Relaxed surfaces of WIr3 (P63/mmc)

Miller indices refer to the conventional cell with roughly a = 5.5 Å, c = 4.4 Å. A slab's termination, or an adsorbate's site, needn't be the most stable one. Unless it was free, the lattice is the bulk crystal's, which may come from another functional.

A (0001) slab (18 Ir and 6 W atoms), relaxed in r2SCAN+rVV10:
24
Lattice="5.4924 0 0 -2.7462 4.7566 0 0 0 25.7069" pbc="T T F"
Ir 1.419 0.82 7.407
Ir 4.073 0.82 7.407
Ir 2.746 3.118 7.407
W 0 3.171 7.466
W 2.746 1.586 9.509
Ir 0 1.565 9.565
Ir -1.391 3.974 9.565
Ir 1.391 3.974 9.565
W 0 3.171 11.742
Ir 1.37 0.791 11.761
Ir 4.122 0.791 11.761
Ir 2.746 3.175 11.761
Ir 0 1.582 13.946
Ir -1.376 3.966 13.946
Ir 1.376 3.966 13.946
W 2.746 1.586 13.965
Ir 1.355 0.782 16.142
Ir 4.137 0.782 16.142
Ir 2.746 3.192 16.142
W 0 3.171 16.198
W 2.746 1.586 18.241
Ir 0 1.639 18.3
Ir -1.327 3.937 18.3
Ir 1.327 3.937 18.3

A (10-10) slab (18 Ir and 6 W atoms), relaxed in r2SCAN+rVV10:
24
Lattice="4.3868 0 0 0 5.4924 0 0 0 27.4275" pbc="T T F"
Ir 1.097 1.395 7.481
Ir 1.097 4.097 7.481
Ir 3.29 2.746 8.1
W 3.29 0 8.175
W 1.097 2.746 9.681
Ir 1.097 0 9.818
Ir 3.29 1.379 10.538
Ir 3.29 4.113 10.538
Ir 1.097 1.377 12.134
Ir 1.097 4.115 12.134
Ir 3.29 0 12.901
W 3.29 2.746 12.942
W 1.097 0 14.486
Ir 1.097 2.746 14.527
Ir 3.29 1.369 15.294
Ir 3.29 4.124 15.294
Ir 1.097 1.367 16.889
Ir 1.097 4.126 16.889
Ir 3.29 2.746 17.61
W 3.29 0 17.746
Ir 1.097 0 19.328
W 1.097 2.746 19.252
Ir 3.29 1.351 19.947
Ir 3.29 4.142 19.947

A (20-21) slab (30 Ir and 10 W atoms), relaxed in r2SCAN+rVV10:
40
Lattice="5.4924 0 0 2.7462 9.98 0 0 0 23.4574" pbc="T T F"
Ir 2.746 0.524 7.46
W 5.493 0.564 7.484
Ir 4.119 5.582 7.468
Ir 6.866 5.582 7.468
Ir 1.387 2.817 7.734
Ir 4.106 2.816 7.734
W 5.492 7.809 7.744
Ir 2.746 7.872 7.764
W 5.493 4.4 9.352
Ir 2.746 4.423 9.477
Ir 4.118 9.388 9.471
Ir 6.867 9.388 9.471
W 2.746 1.742 9.74
Ir 5.493 1.694 9.82
Ir 4.104 6.729 9.829
Ir 6.881 6.729 9.829
Ir 1.376 3.269 11.544
Ir 4.117 3.269 11.544
Ir 2.746 8.247 11.566
W 5.492 8.275 11.557
Ir 1.375 0.587 11.913
Ir 4.117 0.587 11.913
W 2.746 5.561 11.901
Ir 5.493 5.589 11.892
Ir 5.492 2.163 13.637
Ir 4.134 7.107 13.628
Ir 6.851 7.107 13.628
W 2.746 2.114 13.718
Ir 1.371 4.448 13.987
Ir 4.121 4.448 13.987
Ir 5.492 9.414 13.981
W 2.746 9.437 14.106
Ir 1.386 1.04 15.723
Ir 4.106 1.039 15.723
W 2.746 6.028 15.714
Ir 5.492 5.965 15.694
Ir 2.747 3.332 15.997
W 5.492 3.292 15.974
Ir 4.12 8.255 15.989
Ir 6.865 8.255 15.989

A (10-11) slab (24 Ir and 8 W atoms), relaxed in r2SCAN+rVV10:
32
Lattice="5.4924 0 0 2.7462 6.4706 0 0 0 27.106" pbc="T T F"
Ir 2.746 1.538 7.497
W 5.492 1.604 7.597
Ir 4.106 3.597 8.469
Ir 6.878 3.597 8.469
Ir 4.122 6.292 8.972
Ir 6.862 6.292 8.972
W 2.746 1.905 9.989
Ir 5.492 1.858 10.092
Ir 2.746 4.586 10.596
W 5.492 4.557 10.554
Ir 1.363 0.167 11.692
Ir 4.129 0.167 11.692
Ir 1.374 2.821 12.21
Ir 4.119 2.821 12.21
W 2.746 4.891 13.287
Ir 5.492 4.869 13.28
W 2.746 1.057 13.819
Ir 5.492 1.079 13.826
Ir 1.374 3.127 14.896
Ir 4.119 3.127 14.896
Ir 4.129 5.781 15.414
Ir 6.855 5.781 15.414
Ir 2.746 1.362 16.51
W 5.492 1.391 16.552
Ir 5.492 4.09 17.014
W 2.746 4.043 17.117
Ir 4.116 6.126 18.134
Ir 6.869 6.126 18.134
Ir 1.386 2.351 18.637
Ir 4.106 2.351 18.637
W 5.492 4.344 19.508
Ir 2.746 4.41 19.609

A (30-31) slab (42 Ir and 14 W atoms), relaxed in r2SCAN+rVV10:
56
Lattice="5.4924 0 0 2.7462 13.9935 0 0 0 24.4385" pbc="T T F"
Ir 2.746 0.003 7.452
W 5.493 0.075 7.519
Ir 1.402 2.319 7.488
Ir 4.091 2.319 7.488
W 5.492 11.401 8.146
Ir 4.118 9.162 8.199
Ir 6.867 9.162 8.199
Ir 2.746 11.477 8.161
Ir 2.746 4.192 8.843
W 5.493 4.176 8.851
Ir 1.375 6.485 8.877
Ir 4.117 6.485 8.877
W 2.746 1.566 9.565
Ir 4.126 13.219 9.634
Ir 6.858 13.219 9.634
Ir 5.492 1.523 9.683
W 5.492 8.27 10.242
Ir 2.746 8.329 10.35
Ir 4.108 10.648 10.369
Ir 6.877 10.648 10.369
W 2.746 5.726 11.005
Ir 1.379 3.361 11.099
Ir 4.113 3.361 11.099
Ir 5.492 5.673 11.128
Ir 1.377 0.758 11.874
Ir 4.115 0.758 11.874
Ir 2.746 12.405 11.862
W 5.492 12.434 11.856
Ir 4.115 7.493 12.564
Ir 6.869 7.493 12.564
W 2.746 9.81 12.582
Ir 5.492 9.839 12.576
Ir 5.492 2.578 13.311
Ir 1.379 4.89 13.339
Ir 4.114 4.89 13.339
W 2.746 2.525 13.434
Ir 4.131 11.597 14.069
Ir 6.854 11.597 14.069
Ir 5.492 13.916 14.088
W 2.746 13.974 14.197
Ir 5.492 6.728 14.755
Ir 4.112 9.025 14.805
Ir 6.873 9.025 14.805
W 2.746 6.686 14.874
Ir 1.375 1.766 15.561
Ir 4.117 1.766 15.562
Ir 2.746 4.059 15.595
W 5.492 4.075 15.587
Ir 4.121 13.083 16.24
Ir 6.864 13.083 16.24
W 2.746 10.844 16.292
Ir 5.492 10.768 16.277
W 5.492 8.176 16.92
Ir 1.402 5.933 16.95
Ir 4.09 5.932 16.951
Ir 2.746 8.248 16.986

A (31-40) slab (48 Ir and 16 W atoms), relaxed in r2SCAN+rVV10:
64
Lattice="4.3868 0 0 0 19.8033 0 0 0 27.0575" pbc="T T F"
Ir 1.097 19.563 7.543
Ir 3.29 18.019 7.965
Ir 1.097 2.352 8.203
W 3.29 0.786 8.554
Ir 1.097 4.917 8.835
Ir 3.29 3.474 9.13
W 1.097 17.603 9.355
Ir 1.097 7.598 9.472
W 3.29 6.092 9.842
Ir 3.29 16.126 9.841
Ir 1.097 10.196 10.082
Ir 1.097 0.398 10.154
Ir 3.29 8.768 10.37
Ir 3.29 18.728 10.532
W 1.097 3.092 10.673
Ir 1.097 12.872 10.705
W 3.29 11.415 11.078
Ir 3.29 1.568 11.166
Ir 1.097 15.551 11.261
Ir 1.097 5.695 11.448
Ir 3.29 14.132 11.646
Ir 3.29 4.189 11.816
W 1.097 8.39 11.92
Ir 1.097 18.268 12.011
Ir 3.29 6.874 12.441
W 3.29 16.728 12.381
Ir 1.097 1.162 12.716
Ir 1.097 11.02 12.684
Ir 3.29 9.516 13.049
Ir 3.29 19.43 13.118
W 1.097 13.698 13.182
Ir 1.097 3.792 13.375
Ir 3.29 12.203 13.682
W 3.29 2.297 13.875
Ir 1.097 16.369 13.939
Ir 1.097 6.479 14.009
Ir 3.29 14.833 14.342
Ir 3.29 4.975 14.374
Ir 1.097 9.121 14.617
W 1.097 19.07 14.676
Ir 3.29 17.53 15.046
W 3.29 7.605 15.138
Ir 1.097 11.806 15.241
Ir 1.097 1.863 15.412
Ir 3.29 10.3 15.61
Ir 3.29 0.444 15.796
Ir 1.097 14.427 15.891
W 1.097 4.58 15.979
Ir 3.29 3.123 16.353
W 3.29 12.903 16.385
Ir 1.097 17.071 16.525
Ir 1.097 7.227 16.687
Ir 3.29 15.597 16.904
Ir 3.29 5.799 16.976
W 1.097 9.903 17.215
Ir 1.097 19.672 17.217
Ir 3.29 8.397 17.585
W 3.29 18.195 17.702
Ir 1.097 12.521 17.928
Ir 3.29 11.078 18.223
W 1.097 15.209 18.503
Ir 3.29 13.643 18.855
Ir 1.097 17.78 19.092
Ir 3.29 16.235 19.515

A (10-13) slab (48 Ir and 16 W atoms), relaxed in r2SCAN+rVV10:
64
Lattice="5.4924 0 0 2.7462 14.9289 0 0 0 25.6906" pbc="T T F"
Ir 2.746 2.584 7.472
W 5.492 2.602 7.574
Ir 4.099 8.528 7.931
Ir 6.886 8.528 7.931
Ir 1.421 0.431 8.127
Ir 4.072 0.431 8.127
Ir 2.746 6.412 8.559
W 5.492 6.488 8.62
Ir 2.746 13.081 8.845
W 5.492 13.098 8.878
Ir 1.379 4.147 9.137
Ir 4.113 4.147 9.137
Ir 4.116 10.879 9.451
Ir 6.869 10.878 9.451
W 2.746 1.838 9.9
Ir 5.492 1.813 9.953
W 2.746 8.566 10.107
Ir 5.493 8.61 10.149
Ir 4.103 14.501 10.667
Ir 6.882 14.501 10.667
Ir 1.376 6.244 10.872
Ir 4.116 6.244 10.872
W 2.746 12.199 11.287
Ir 5.492 12.184 11.335
W 5.492 4.002 11.516
Ir 2.746 4.012 11.578
Ir 4.126 9.947 12.034
Ir 6.859 9.947 12.034
Ir 1.374 1.726 12.271
Ir 4.119 1.726 12.271
Ir 2.746 7.687 12.714
W 5.492 7.685 12.714
Ir 2.746 14.366 12.977
W 5.492 14.369 12.977
Ir 1.373 5.399 13.42
Ir 4.12 5.399 13.42
Ir 4.126 12.107 13.656
Ir 6.859 12.107 13.656
Ir 5.492 3.113 14.113
W 2.746 3.122 14.175
W 2.746 9.854 14.404
Ir 5.492 9.87 14.356
Ir 1.37 0.881 14.818
Ir 4.123 0.881 14.818
Ir 1.39 7.553 15.023
Ir 4.103 7.553 15.023
Ir 5.492 13.444 15.541
W 2.746 13.488 15.584
Ir 2.746 5.312 15.738
W 5.492 5.287 15.79
Ir 4.116 11.175 16.239
Ir 6.869 11.175 16.24
Ir 1.367 2.978 16.554
Ir 4.126 2.978 16.553
Ir 2.746 8.973 16.846
W 5.492 8.955 16.812
W 2.746 0.637 17.071
Ir 5.492 0.712 17.131
Ir 1.326 6.693 17.564
Ir 4.167 6.693 17.564
Ir 4.099 13.526 17.759
Ir 6.886 13.526 17.759
W 2.746 4.522 18.117
Ir 5.492 4.541 18.218

A (10-12) slab (36 Ir and 12 W atoms), relaxed in r2SCAN+rVV10:
48
Lattice="5.4924 0 0 0 10.4759 0 0 0 26.0283" pbc="T T F"
Ir 1.348 2.108 7.5
Ir 4.144 2.108 7.5
Ir 0 6.661 7.799
W 2.746 6.682 7.892
Ir 0 0.089 8.392
W 2.746 0.182 8.44
Ir 1.372 4.611 8.698
Ir 4.121 4.611 8.698
Ir 1.366 8.405 9.26
Ir 4.126 8.405 9.26
W 0 2.411 9.66
Ir 2.746 2.484 9.7
W 0 6.214 10.309
Ir 2.746 6.208 10.367
Ir 1.37 0.23 10.708
Ir 4.123 0.23 10.708
Ir 1.377 4.063 11.381
Ir 4.116 4.063 11.381
W 2.746 8.57 11.645
Ir 0 8.587 11.696
Ir 0 1.895 12.347
W 2.746 1.896 12.344
Ir 1.372 6.419 12.683
Ir 4.12 6.419 12.683
Ir 1.374 10.213 13.345
Ir 4.118 10.213 13.345
W 0 4.26 13.684
Ir 2.746 4.261 13.681
Ir 2.746 8.046 14.333
W 0 8.062 14.383
Ir 1.37 2.094 14.647
Ir 4.123 2.094 14.647
Ir 1.377 5.926 15.321
Ir 4.116 5.926 15.321
Ir 0 10.424 15.662
W 2.746 10.418 15.719
Ir 0 3.673 16.328
W 2.746 3.745 16.368
Ir 1.38 8.228 16.768
Ir 4.112 8.228 16.768
Ir 1.375 1.545 17.331
Ir 4.118 1.545 17.331
W 0 5.975 17.588
Ir 2.746 6.067 17.636
W 0 9.95 18.136
Ir 2.746 9.972 18.229
Ir 1.398 4.048 18.528
Ir 4.095 4.048 18.528
